Relaxed surfaces of KTe15Sc12 (P-62m)

Miller indices refer to the conventional cell with roughly a = 7.1 Å, c = 18.6 Å. A slab's termination, or an adsorbate's site, needn't be the most stable one. Unless it was free, the lattice is the bulk crystal's, which may come from another functional.

A (0001) slab (2 K, 24 Sc and 30 Te atoms), relaxed in r2SCAN+rVV10:
56
Lattice="7.1938 0 0 0 12.46 0 0 0 34.1014" pbc="T T F"
K 0.005 0 7.99
Te 2.391 4.152 10.247
Te 5.984 6.23 10.247
Te 2.391 8.308 10.247
Te 2.446 0 10.277
Te 5.982 2.108 10.28
Te 5.982 10.352 10.28
Sc 4.825 0 11.839
Sc 1.215 2.099 11.808
Sc 4.77 4.192 11.793
Sc 1.186 6.23 11.763
Sc 4.77 8.268 11.793
Sc 1.215 10.361 11.808
Te 0.019 0 13.64
Te 3.604 2.084 13.642
Te 7.186 4.16 13.637
Te 3.579 6.23 13.648
Te 7.186 8.3 13.637
Te 3.604 10.376 13.642
Sc 4.802 0 15.332
Sc 1.199 2.089 15.338
Sc 4.798 4.161 15.347
Sc 1.188 6.23 15.348
Sc 4.798 8.299 15.347
Sc 1.199 10.371 15.338
Te 2.397 0 17.038
Te 5.995 2.075 17.048
Te 5.995 10.385 17.048
Te 2.399 4.155 17.054
Te 5.994 6.23 17.063
Te 2.399 8.305 17.054
Sc 4.785 0 18.753
Sc 1.201 2.069 18.755
Sc 4.796 4.141 18.764
Sc 1.205 6.23 18.769
Sc 4.796 8.319 18.764
Sc 1.201 10.391 18.755
Te 7.176 0 20.453
Te 3.589 2.07 20.465
Te 0.007 4.146 20.46
Te 3.616 6.23 20.462
Te 0.007 8.314 20.46
Te 3.589 10.39 20.465
Sc 4.783 0 22.338
Sc 1.174 2.038 22.308
Sc 4.812 4.131 22.294
Sc 1.228 6.23 22.262
Sc 4.812 8.329 22.294
Sc 1.174 10.422 22.308
Te 2.385 4.122 23.821
Te 6.043 6.23 23.824
Te 2.385 8.338 23.821
Te 2.387 0 23.855
Te 5.988 2.078 23.855
Te 5.988 10.382 23.855
K 3.602 6.23 26.112

A (11-21) slab (3 K, 36 Sc and 45 Te atoms), relaxed in r2SCAN+rVV10 with the first 28 atoms held:
84
Lattice="12.46 0 0 6.23 18.8871 0 0 0 26.9456" pbc="T T F"
Sc 2.064 2.354 12.131
Sc 10.396 2.354 12.131
Te 6.23 14.614 12.103
Te 10.359 14.622 12.062
Te 14.561 14.622 12.062
Sc 6.23 2.35 12.153
Te 4.153 11.08 12.61
Te 8.307 11.08 12.61
Te 12.46 11.073 12.609
Sc 2.079 5.827 12.814
Sc 6.23 5.828 12.81
Sc 10.381 5.827 12.814
Te 4.129 0.617 13.009
Te 8.331 0.617 13.009
Te 12.46 0.609 13.05
Sc 6.23 9.179 13.46
Sc 10.381 9.178 13.464
Sc 14.539 9.178 13.464
K 12.46 16.832 13.726
Sc 10.396 12.654 14.129
Sc 14.524 12.654 14.129
Sc 6.23 12.65 14.151
Te 4.155 7.274 14.316
Te 8.305 7.274 14.316
Te 12.46 7.275 14.313
Te 2.077 3.697 14.842
Te 6.23 3.704 14.843
Te 10.383 3.697 14.842
Te 2.082 5.185 7.745
Te 6.23 5.194 7.742
Te 10.378 5.185 7.745
Sc 4.178 3.283 8.796
Sc 8.282 3.283 8.796
Sc 12.46 3.295 8.784
Te 6.23 11.797 9.006
Te 10.385 11.794 9.016
Te 14.535 11.794 9.016
Te 2.085 1.418 9.356
Te 6.23 1.418 9.401
Te 10.375 1.418 9.356
Sc 4.154 6.431 9.387
Sc 8.306 6.431 9.387
Sc 12.46 6.437 9.369
Sc 4.154 9.975 9.996
Sc 8.307 9.975 9.996
Sc 12.46 9.976 9.99
K 6.23 17.624 10.282
Sc 8.301 13.133 10.719
Sc 16.619 13.133 10.719
Sc 12.46 13.159 10.722
Te 6.23 8 10.757
Te 10.385 7.998 10.757
Te 14.535 7.998 10.757
Te 4.151 4.384 11.407
Te 8.309 4.384 11.407
Te 12.46 4.394 11.398
Te 8.336 13.985 15.571
Te 16.584 13.985 15.571
Sc 4.165 1.554 15.653
Sc 8.295 1.554 15.653
Sc 12.46 1.606 15.684
Te 12.46 13.888 15.686
Te 10.381 10.324 16.127
Te 14.539 10.324 16.127
Te 6.23 10.341 16.232
Sc 4.147 5.269 16.306
Sc 8.313 5.269 16.306
Sc 12.46 5.272 16.3
Te 6.23 0.149 16.793
Sc 4.121 8.351 16.941
Sc 8.339 8.351 16.941
Sc 12.46 8.361 16.942
Te 2.074 0.468 17.1
Te 10.386 0.468 17.1
K 6.23 16.345 17.486
Sc 12.46 11.908 17.749
Sc 4.187 12.083 17.675
Sc 8.273 12.083 17.675
Te 6.23 6.543 17.919
Te 10.389 6.53 17.934
Te 14.531 6.53 17.934
Te 6.23 13.073 19.23
Te 10.326 11.887 19.505
Te 14.594 11.887 19.505

A (11-20) slab (3 K, 36 Sc and 45 Te atoms), relaxed in r2SCAN+rVV10 with the first 35 atoms held:
84
Lattice="12.46 0 0 0 18.5414 0 0 0 26.3507" pbc="T T F"
K 0 0 11.377
Te 0 5.866 11.377
Te 4.153 5.86 11.377
Te 8.307 5.86 11.377
Te 0 12.675 11.377
Te 4.153 12.682 11.377
Te 8.307 12.682 11.377
Sc 2.064 4.025 12.568
Sc 6.23 4.025 12.591
Sc 10.396 4.025 12.568
Sc 2.079 7.564 12.577
Sc 6.23 7.564 12.573
Sc 10.381 7.564 12.577
Sc 2.079 10.978 12.577
Sc 6.23 10.978 12.573
Sc 10.381 10.978 12.577
Sc 2.064 14.517 12.568
Sc 6.23 14.517 12.591
Sc 10.396 14.517 12.568
Te 0 2.486 13.803
Te 4.129 2.486 13.761
Te 8.331 2.486 13.761
Te 0 9.271 13.773
Te 4.155 9.271 13.776
Te 8.305 9.271 13.776
Te 0 16.055 13.803
Te 4.129 16.055 13.761
Te 8.331 16.055 13.761
K 6.23 0 14.974
Te 2.077 5.86 14.974
Te 6.23 5.866 14.974
Te 10.383 5.86 14.974
Te 2.077 12.682 14.974
Te 6.23 12.675 14.974
Te 10.383 12.682 14.974
Te 2.081 5.957 7.672
Te 6.23 5.96 7.665
Te 10.379 5.957 7.672
Te 2.081 12.585 7.672
Te 6.23 12.582 7.665
Te 10.379 12.585 7.672
Sc 0 4.277 9.048
Sc 0 7.502 9.025
Sc 4.154 7.501 9.031
Sc 8.306 7.501 9.031
Sc 0 11.04 9.025
Sc 4.154 11.041 9.031
Sc 8.306 11.041 9.031
Sc 0 14.265 9.048
Sc 4.175 4.265 9.055
Sc 8.285 4.265 9.055
Sc 4.175 14.277 9.055
Sc 8.285 14.277 9.055
Te 2.085 2.577 10.012
Te 10.375 2.577 10.012
Te 2.085 15.964 10.012
Te 10.375 15.964 10.012
Te 6.23 2.581 10.052
Te 6.23 9.271 10.15
Te 6.23 15.96 10.052
Te 2.076 9.271 10.151
Te 10.384 9.271 10.151
Sc 0 7.687 16.105
Sc 4.149 7.689 16.105
Sc 8.311 7.689 16.105
Sc 0 10.854 16.105
Sc 4.149 10.852 16.105
Sc 8.311 10.852 16.105
Sc 4.157 3.909 16.177
Sc 8.303 3.909 16.177
Sc 0 3.98 16.19
Sc 0 14.561 16.19
Sc 4.157 14.632 16.177
Sc 8.303 14.632 16.177
Te 2.076 9.271 17.444
Te 6.23 9.271 17.441
Te 10.384 9.271 17.444
K 0 0 17.541
Te 6.23 2.792 17.584
Te 6.23 15.749 17.584
Te 2.063 3.04 17.756
Te 10.397 3.04 17.756
Te 2.063 15.501 17.756
Te 10.397 15.501 17.756

A (21-30) slab (5 K, 60 Sc and 75 Te atoms), relaxed in r2SCAN+rVV10 with the first 47 atoms held:
140
Lattice="18.5414 0 0 0 19.033 0 0 0 28.1462" pbc="T T F"
Te 2.486 5.864 12.48
Te 9.271 5.893 12.49
Te 16.055 5.864 12.48
Te 5.86 12.235 12.489
Te 12.682 12.235 12.489
Sc 4.025 18.591 12.48
Sc 7.564 18.578 12.491
Sc 10.978 18.578 12.491
Sc 14.517 18.591 12.48
Te 2.486 1.818 13.302
Te 9.271 1.812 13.272
Te 16.055 1.818 13.302
K 0 8.157 13.274
Te 5.866 8.157 13.274
Te 12.675 8.157 13.274
Sc 4.025 14.504 13.289
Sc 7.564 14.501 13.272
Sc 10.978 14.501 13.272
Sc 14.517 14.504 13.289
Te 2.486 16.788 14.041
Te 16.055 16.788 14.041
Te 5.86 4.078 14.059
Te 12.682 4.078 14.059
Sc 4.025 10.409 14.054
Sc 7.564 10.426 14.06
Sc 10.978 10.426 14.06
Sc 14.517 10.409 14.054
Te 9.271 16.765 14.061
Te 5.86 0 14.844
Te 12.682 0 14.844
Sc 7.564 6.342 14.846
Sc 10.978 6.342 14.846
Sc 4.025 6.356 14.834
Sc 14.517 6.356 14.834
Te 2.486 12.662 14.835
Te 9.271 12.691 14.845
Te 16.055 12.662 14.835
Sc 4.025 2.269 15.644
Sc 7.564 2.265 15.626
Sc 10.978 2.265 15.626
Sc 14.517 2.269 15.644
Te 9.271 8.61 15.627
K 0 14.954 15.629
Te 5.866 14.954 15.629
Te 12.675 14.954 15.629
Te 2.486 8.615 15.657
Te 16.055 8.615 15.657
Te 5.907 17.702 7.735
Te 12.635 17.702 7.735
Te 5.926 13.556 8.469
Te 12.615 13.556 8.469
Sc 4.105 0.649 8.928
Sc 14.437 0.649 8.928
Sc 7.591 0.717 8.919
Sc 10.95 0.717 8.919
Te 2.834 3.069 9.006
Te 15.708 3.069 9.006
Te 9.271 3.037 9.21
Te 5.927 9.485 9.276
Te 12.615 9.485 9.276
Sc 4.257 15.796 9.515
Sc 7.445 15.835 9.453
Sc 11.097 15.835 9.453
Sc 14.285 15.796 9.515
Te 5.91 5.482 10.058
Te 12.631 5.482 10.058
Te 2.401 17.902 10.135
Te 16.14 17.902 10.135
Sc 4.249 11.795 10.219
Sc 7.489 11.778 10.184
Sc 11.052 11.778 10.184
Sc 14.292 11.795 10.219
Te 9.271 17.942 10.251
K 0 1.625 10.711
Te 2.548 13.974 10.838
Te 15.993 13.974 10.838
Te 9.271 14.01 10.9
Te 5.866 1.362 11.044
Te 12.675 1.362 11.044
Sc 4.224 7.684 11.032
Sc 7.493 7.709 10.985
Sc 11.048 7.709 10.985
Sc 14.318 7.684 11.032
Sc 3.98 3.647 11.533
Sc 14.562 3.647 11.533
Sc 7.584 3.655 11.604
Sc 10.958 3.655 11.604
Te 2.555 9.938 11.569
Te 15.986 9.938 11.569
Te 9.271 9.961 11.683
Te 5.863 16.317 11.799
Te 12.678 16.317 11.799
Te 9.271 4.52 16.329
Te 2.414 4.553 16.377
Te 16.127 4.553 16.377
Te 5.903 10.892 16.458
Te 12.638 10.892 16.458
Sc 3.971 17.164 16.524
Sc 7.548 17.19 16.517
Sc 10.994 17.19 16.517
Sc 14.57 17.164 16.524
Te 9.271 0.432 17.026
Te 2.348 0.449 17.123
Te 16.194 0.449 17.123
Sc 7.698 13.15 17.144
Sc 10.843 13.15 17.144
Sc 3.907 13.148 17.195
Sc 14.634 13.148 17.195
Te 5.897 6.818 17.259
Te 12.644 6.818 17.259
Te 5.874 2.892 17.89
Te 12.667 2.892 17.89
Sc 7.709 9.069 17.945
Sc 10.833 9.069 17.945
Sc 3.984 9.058 18.001
Sc 14.557 9.058 18.001
Te 2.632 15.392 18.142
Te 9.271 15.396 18.082
Te 15.91 15.392 18.142
K 0 2.925 18.661
Sc 3.873 5.013 18.738
Sc 7.731 4.996 18.687
Sc 10.811 4.996 18.687
Sc 14.669 5.013 18.738
Te 9.271 11.363 18.871
Te 5.913 17.824 18.928
Te 12.629 17.824 18.928
K 0 9.437 19.042
Sc 4.108 1.037 19.152
Sc 14.434 1.037 19.152
Sc 7.606 1.096 19.186
Sc 10.935 1.096 19.186
Te 3.103 11.389 19.177
Te 15.438 11.389 19.177
Te 9.271 7.283 19.667
Te 2.891 7.315 19.861
Te 15.65 7.315 19.861
Te 9.271 3.138 20.396
Te 3.091 3.089 20.653
Te 15.451 3.089 20.653

A (21-31) slab (5 K, 60 Sc and 75 Te atoms), relaxed in r2SCAN+rVV10 with the first 64 atoms held:
140
Lattice="19.033 0 0 6.7975 18.6903 0 0 0 29.3305" pbc="T T F"
Te 13.169 1.38 12.018
Te 9.065 8.208 12.104
Sc 19.475 2.906 12.211
Te 24.012 15.034 12.207
Sc 15.405 9.901 12.319
Te 6.797 4.725 12.452
Te 21.752 11.592 12.533
K 17.673 17.504 12.492
Sc 19.488 6.416 12.669
Te 17.215 1.276 12.833
Sc 15.422 13.413 12.759
Te 13.14 8.109 12.882
Te 9.042 14.941 12.939
Sc 4.529 2.804 13.014
Sc 19.488 9.802 13.099
Te 10.876 4.633 13.231
Te 6.797 11.493 13.311
Sc 4.532 6.317 13.442
Sc 19.475 13.314 13.533
Te 2.244 1.183 13.566
Te 17.221 8.01 13.658
Te 13.169 14.841 13.727
Sc 8.624 2.708 13.773
Sc 4.532 9.704 13.873
Te 14.954 4.527 14.009
Te 10.876 11.388 14.089
Sc 8.607 6.218 14.225
Sc 23.562 13.212 14.336
Te 6.371 1.083 14.354
Te 21.3 7.911 14.44
Sc 12.677 2.61 14.547
Te 17.215 14.737 14.543
Sc 8.607 9.604 14.655
Te 19.033 4.428 14.788
K 10.876 17.207 14.828
Te 14.954 11.295 14.869
Sc 12.691 6.119 15.004
Sc 8.624 13.116 15.095
Te 10.417 0.98 15.169
Te 6.342 7.812 15.218
Sc 16.764 2.508 15.35
Te 21.277 14.644 15.275
Sc 12.691 9.505 15.435
Te 4.078 4.336 15.567
Te 19.033 11.196 15.647
Sc 16.768 6.021 15.778
Te 14.48 0.887 15.902
Sc 12.677 13.018 15.869
Te 10.423 7.714 15.994
Sc 1.827 2.411 16.109
Te 6.371 14.544 16.063
Sc 16.768 9.407 16.209
Te 8.157 4.231 16.345
Te 4.078 11.091 16.425
Sc 20.843 5.921 16.561
Te 18.606 0.787 16.69
Sc 16.764 12.916 16.672
Te 14.503 7.614 16.776
Sc 5.88 2.313 16.883
Te 10.417 14.44 16.879
Sc 20.843 9.308 16.991
Te 12.235 4.132 17.124
Te 8.157 10.999 17.205
K 23.111 16.91 17.164
Te 20.358 5.372 7.745
Te 5.481 5.303 8.47
Te 15.953 2.143 8.618
Te 20.347 12.073 8.576
Sc 18.37 3.448 8.702
Sc 18.31 6.891 9.14
Sc 3.229 3.522 9.295
Te 9.548 5.207 9.275
Te 5.497 12.002 9.327
Sc 3.201 6.679 9.635
Sc 18.317 10.237 9.55
Te 1.121 1.591 9.671
Te 16.001 8.543 9.662
Sc 7.238 3.421 9.992
Te 13.549 5.089 10.045
Sc 22.243 10.321 10.036
Sc 18.356 13.705 10.016
K 24.173 17.997 10.134
Te 9.537 11.894 10.153
Te 5.055 1.659 10.392
Sc 7.256 6.638 10.376
Te 15.967 14.949 10.393
Sc 22.257 13.474 10.532
Te 20.132 8.4 10.649
Sc 11.348 3.292 10.799
Sc 7.262 10.198 10.822
Te 17.667 4.912 11.028
Te 13.554 11.752 10.959
Te 9.096 1.573 11.115
Sc 11.32 6.542 11.169
Sc 15.369 3.003 11.271
Te 5.024 8.327 11.291
Sc 7.218 13.421 11.331
Te 20.173 15.243 11.395
Sc 11.316 10.077 11.615
Te 2.714 4.818 11.767
Sc 15.379 6.55 11.793
Te 17.686 11.667 11.881
Sc 11.32 13.337 12.105
Sc 5.896 5.962 17.296
Te 18.586 7.543 17.378
Te 3.619 0.907 17.596
Sc 20.915 12.86 17.555
Te 14.472 14.416 17.593
Sc 9.975 2.151 17.688
Sc 5.917 9.102 17.701
Te 16.138 4.081 17.831
Te 12.199 10.855 18.029
Sc 9.97 5.852 18.069
Sc 5.864 12.802 18.23
Te 18.599 14.408 18.315
Te 3.631 7.426 18.363
Sc 14.038 1.984 18.459
Sc 9.937 8.988 18.477
Te 16.132 10.807 18.685
Te 7.609 1.289 18.815
Te 20.253 4.047 18.836
Sc 18.005 2.231 18.934
Sc 14.001 5.781 18.88
Sc 9.961 12.677 19.067
Te 7.675 7.29 19.194
Sc 17.936 5.644 19.343
Sc 14.002 8.867 19.272
Te 22.674 14.011 19.321
Te 11.709 0.952 19.492
Sc 17.936 8.924 19.736
Te 20.235 10.63 19.651
K 16.174 16.858 19.666
Sc 14.035 12.694 19.79
Te 11.713 7.197 19.999
Sc 18.006 12.433 20.128
Te 15.963 0.932 20.198
Te 7.546 12.708 20.422
Te 15.879 7.13 20.743
Te 11.714 13.189 21.123
Te 15.99 13.38 21.698

A (11-20) slab (3 K, 36 Sc and 45 Te atoms), relaxed in r2SCAN+rVV10 with the first 28 atoms held:
84
Lattice="12.46 0 0 0 18.5414 0 0 0 25.18" pbc="T T F"
K 0 0 11.377
Te 0 5.866 11.377
Te 4.153 5.86 11.377
Te 8.307 5.86 11.377
Te 0 12.675 11.377
Te 4.153 12.682 11.377
Te 8.307 12.682 11.377
Sc 2.064 4.025 12.568
Sc 6.23 4.025 12.591
Sc 10.396 4.025 12.568
Sc 2.079 7.564 12.577
Sc 6.23 7.564 12.573
Sc 10.381 7.564 12.577
Sc 2.079 10.978 12.577
Sc 6.23 10.978 12.573
Sc 10.381 10.978 12.577
Sc 2.064 14.517 12.568
Sc 6.23 14.517 12.591
Sc 10.396 14.517 12.568
Te 0 2.486 13.803
Te 4.129 2.486 13.761
Te 8.331 2.486 13.761
Te 0 9.271 13.773
Te 4.155 9.271 13.776
Te 8.305 9.271 13.776
Te 0 16.055 13.803
Te 4.129 16.055 13.761
Te 8.331 16.055 13.761
Te 2.07 5.987 7.641
Te 6.23 5.984 7.64
Te 10.39 5.987 7.641
Te 2.07 12.555 7.641
Te 6.23 12.557 7.64
Te 10.39 12.555 7.641
K 6.23 0 8.112
Sc 0 4.304 9.03
Sc 4.129 4.341 9.025
Sc 8.331 4.341 9.025
Sc 0 7.515 9.027
Sc 4.152 7.514 9.029
Sc 8.308 7.514 9.029
Sc 0 11.026 9.027
Sc 4.152 11.027 9.029
Sc 8.308 11.027 9.029
Sc 0 14.237 9.03
Sc 4.129 14.201 9.025
Sc 8.331 14.201 9.025
Te 2.086 2.586 9.977
Te 6.23 2.648 10.015
Te 10.374 2.586 9.977
Te 6.23 15.894 10.015
Te 2.086 15.956 9.977
Te 10.374 15.956 9.977
Te 2.075 9.271 10.16
Te 6.23 9.271 10.159
Te 10.385 9.271 10.16
Te 2.07 5.922 14.976
Te 6.23 5.913 15.04
Te 10.39 5.922 14.976
Te 2.07 12.62 14.976
Te 6.23 12.629 15.04
Te 10.39 12.62 14.976
K 6.23 0 15.609
Sc 0 7.703 16.143
Sc 4.128 7.709 16.147
Sc 8.332 7.709 16.147
Sc 0 10.838 16.143
Sc 4.128 10.832 16.147
Sc 8.332 10.832 16.147
Sc 0 4.015 16.228
Sc 4.168 3.972 16.183
Sc 8.292 3.972 16.183
Sc 0 14.526 16.228
Sc 4.168 14.57 16.183
Sc 8.292 14.57 16.183
Te 2.068 9.271 17.494
Te 6.23 9.271 17.472
Te 10.392 9.271 17.494
Te 6.23 2.896 17.652
Te 6.23 15.645 17.652
Te 2.102 3.611 17.952
Te 10.358 3.611 17.952
Te 2.102 14.93 17.952
Te 10.358 14.93 17.952

A (11-22) slab (4 K, 48 Sc and 60 Te atoms), relaxed in r2SCAN+rVV10 with the first 60 atoms held:
112
Lattice="12.46 0 0 0 19.8881 0 0 0 31.5698" pbc="T T F"
Te 4.129 18.742 12.136
Te 8.331 18.742 12.136
Te 0 18.726 12.175
K 6.23 15.985 12.367
Sc 2.079 4.015 12.869
Sc 6.23 4.017 12.865
Sc 10.381 4.015 12.869
Te 0 9.215 13.599
Te 4.153 9.221 13.601
Te 8.307 9.221 13.601
Te 2.101 12.805 13.69
Te 6.23 12.789 13.73
Te 10.359 12.805 13.69
Sc 2.079 7.198 14.104
Sc 6.23 7.199 14.1
Sc 10.381 7.198 14.104
Te 2.077 1.56 14.487
Te 6.23 1.566 14.489
Te 10.383 1.56 14.487
Te 0 5.174 14.601
Te 4.155 5.173 14.604
Te 8.305 5.173 14.604
Sc 4.166 19.306 14.934
Sc 8.294 19.306 14.934
Sc 0 19.298 14.955
Sc 2.064 10.501 15.376
Sc 6.23 10.493 15.396
Sc 10.396 10.501 15.376
Te 2.101 17.441 15.489
Te 6.23 17.425 15.528
Te 10.359 17.441 15.489
K 0 14.684 15.721
Sc 0 2.716 16.218
Sc 4.151 2.714 16.222
Sc 8.309 2.714 16.222
Te 2.077 7.92 16.954
Te 6.23 7.914 16.952
Te 10.383 7.92 16.954
Te 4.129 11.504 17.044
Te 8.331 11.504 17.044
Te 0 11.488 17.083
Sc 0 5.898 17.453
Sc 4.151 5.897 17.457
Sc 8.309 5.897 17.457
Te 0 0.265 17.842
Te 4.153 0.259 17.84
Te 8.307 0.259 17.84
Te 2.075 3.872 17.957
Te 6.23 3.873 17.954
Te 10.385 3.872 17.957
Sc 2.064 18.005 18.287
Sc 6.23 17.997 18.308
Sc 10.396 18.005 18.287
Sc 0 9.192 18.75
Sc 4.166 9.2 18.729
Sc 8.294 9.2 18.729
Te 4.129 16.14 18.842
Te 8.331 16.14 18.842
Te 0 16.124 18.882
K 6.23 13.383 19.074
Te 6.23 4.336 7.747
Te 2.081 4.319 7.753
Te 10.379 4.319 7.753
Sc 0 2.277 8.444
Sc 4.185 2.271 8.444
Sc 8.275 2.271 8.444
Te 2.098 0.327 8.641
Te 10.362 0.327 8.641
Te 6.23 0.309 8.669
K 0 17.582 9.032
Sc 0 5.243 9.588
Sc 4.152 5.242 9.596
Sc 8.308 5.242 9.596
Te 2.074 10.571 10.185
Te 6.23 10.571 10.178
Te 10.386 10.571 10.185
Sc 0 8.6 10.833
Sc 4.151 8.598 10.834
Sc 8.309 8.598 10.834
Te 0 2.866 11.214
Te 4.152 2.858 11.214
Te 8.308 2.858 11.214
Te 2.075 6.521 11.234
Te 6.23 6.523 11.233
Te 10.385 6.521 11.234
Sc 6.23 0.711 11.537
Sc 2.069 0.735 11.553
Sc 10.391 0.735 11.553
Sc 0 11.589 12.124
Sc 4.157 11.572 12.11
Sc 8.303 11.572 12.11
Sc 6.23 1.559 19.541
Sc 2.074 1.566 19.586
Sc 10.386 1.566 19.586
Te 4.194 6.565 20.128
Te 8.266 6.565 20.128
Te 0 6.411 20.318
Te 2.093 10.001 20.518
Te 10.367 10.001 20.518
Te 6.23 9.912 20.63
Sc 2.269 4.48 20.896
Sc 10.191 4.48 20.896
Sc 6.23 4.513 21.082
Te 4.183 2.348 21.38
Te 8.277 2.348 21.38
Te 0 2.557 21.382
Sc 6.23 7.358 22.13
Sc 2.039 7.609 22.09
Sc 10.421 7.609 22.09
Te 4.039 5.895 23.427
Te 8.421 5.895 23.427
Te 0 7.864 23.904

A (21-32) slab (5 K, 60 Sc and 75 Te atoms), relaxed in r2SCAN+rVV10 with the first 76 atoms held:
140
Lattice="19.033 0 0 -5.438 19.1302 0 0 0 30.2224" pbc="T T F"
Sc 9.967 9.867 12.082
Sc 5.888 13.487 12.206
Te 15.839 1.062 12.255
Te 5.438 4.526 12.345
Te 7.702 8.019 12.423
Te -2.719 11.519 12.501
Sc 3.186 2.55 12.647
Te -0.459 14.975 12.597
Sc -0.906 6.172 12.76
Sc 14.05 9.673 12.844
Sc 9.984 13.298 12.948
Te 0.933 0.866 13.025
Te 9.516 4.327 13.104
Te 11.783 7.827 13.181
K 12.235 17.391 13.183
Te 1.359 11.325 13.262
Te 3.604 14.793 13.313
Sc 7.239 2.357 13.403
Sc 3.169 5.978 13.524
Sc -0.906 9.481 13.6
Sc 14.037 13.106 13.704
Te 4.979 0.664 13.822
Te 13.595 4.133 13.864
Te 15.862 7.632 13.945
Te 5.438 11.126 14.021
Te 7.731 14.597 14.083
Sc 11.326 2.158 14.188
Sc 7.253 5.785 14.286
Sc 3.169 9.287 14.365
Te 9.042 0.482 14.538
Sc -0.909 12.907 14.488
Te 17.673 3.946 14.627
Te 0.904 7.439 14.705
Te 9.516 10.939 14.783
Sc 15.422 1.97 14.93
Te 11.777 14.395 14.88
Sc 11.33 5.593 15.042
Sc 7.253 9.093 15.126
Sc 3.186 12.718 15.23
Te 13.169 0.287 15.307
Te 2.719 3.747 15.386
Te 4.985 7.247 15.463
Te 13.595 10.746 15.544
K 5.438 16.811 15.465
Te -3.194 14.213 15.596
Sc 0.442 1.778 15.686
Sc 15.405 5.399 15.806
Sc 11.33 8.901 15.882
Sc 7.239 12.526 15.986
Te 17.215 0.084 16.104
Te 6.797 3.554 16.147
Te 9.065 7.053 16.227
Te -1.359 10.546 16.303
Te 0.933 14.018 16.365
Sc 4.529 1.579 16.47
Sc 0.455 5.205 16.568
Sc 15.405 8.707 16.647
Sc 11.326 12.327 16.77
Te -3.194 19.033 16.82
Te 10.876 3.367 16.909
Te 13.14 6.86 16.987
Te 2.719 10.359 17.065
Sc 8.624 1.39 17.212
Te 4.979 13.815 17.162
Sc 4.532 5.013 17.324
Sc 0.455 8.514 17.408
Sc 15.422 12.139 17.512
Te 0.933 18.837 17.59
Te 14.954 3.167 17.668
Te -1.812 6.667 17.745
K -1.359 16.232 17.747
Te 6.797 10.166 17.826
Te 9.042 13.633 17.878
Sc 12.677 1.198 17.968
Sc 8.607 4.819 18.089
Sc 4.532 8.322 18.165
Te -0.037 5.74 7.754
Te 14.577 2.564 8.171
Sc 17.025 3.684 8.46
Te 4.11 5.568 8.471
Sc 1.848 3.704 9.062
Te -0.238 1.739 9.224
Te 8.177 5.415 9.235
Sc 16.952 7.066 9.329
Te -0.033 12.301 9.352
Sc 5.909 3.532 9.748
Sc 1.842 6.803 9.793
Te 3.708 1.719 9.888
Te 12.177 5.204 9.999
Te 14.644 8.637 10.033
Sc -2.063 10.335 10.055
Te 4.127 12.176 10.154
Sc 9.953 3.314 10.503
Sc 5.885 6.682 10.515
Te 7.729 1.556 10.648
Sc 1.854 10.398 10.624
Sc 13.978 2.937 10.879
Te 8.189 11.963 10.936
Sc -2.149 13.683 10.867
Te 16.31 4.861 10.955
Te -0.256 8.4 10.998
Sc 9.954 6.494 11.29
Te 11.735 1.309 11.444
Sc 5.903 10.201 11.397
Sc 1.792 13.475 11.506
Te 14.507 14.966 11.465
Te 3.666 8.254 11.626
Te 1.355 4.69 11.676
Te 12.178 11.687 11.712
K -2.293 17.754 11.673
Sc 18.124 2.694 11.889
Sc 14.02 6.409 11.922
Sc 0.488 11.933 18.438
Te 2.295 6.478 18.533
Sc 16.701 1.152 18.556
Te -0.087 2.997 18.596
Te 10.826 9.825 18.62
Te 4.978 18.912 18.671
Sc 12.703 4.75 18.826
Sc 8.566 7.934 18.838
Te 13.104 13.31 18.769
Te 14.761 9.811 19.042
Sc 4.534 11.849 19.105
Te 6.297 6.212 19.34
Sc 16.655 4.515 19.408
Te -1.884 13.209 19.556
Te 9.094 19.069 19.728
Sc 12.792 7.814 19.837
Sc 8.648 11.628 19.843
K 6.856 15.902 19.798
Te 10.403 6.014 20.107
Te -0.242 9.392 20.229
Sc 16.331 7.852 20.297
Te 2.254 12.68 20.37
Sc 12.594 11.133 20.565
Te 14.512 5.647 20.912
Sc -2.514 10.882 20.964
Te 6.347 12.456 21.103
Te 10.372 11.719 22.011
Te 14.405 9.461 22.36
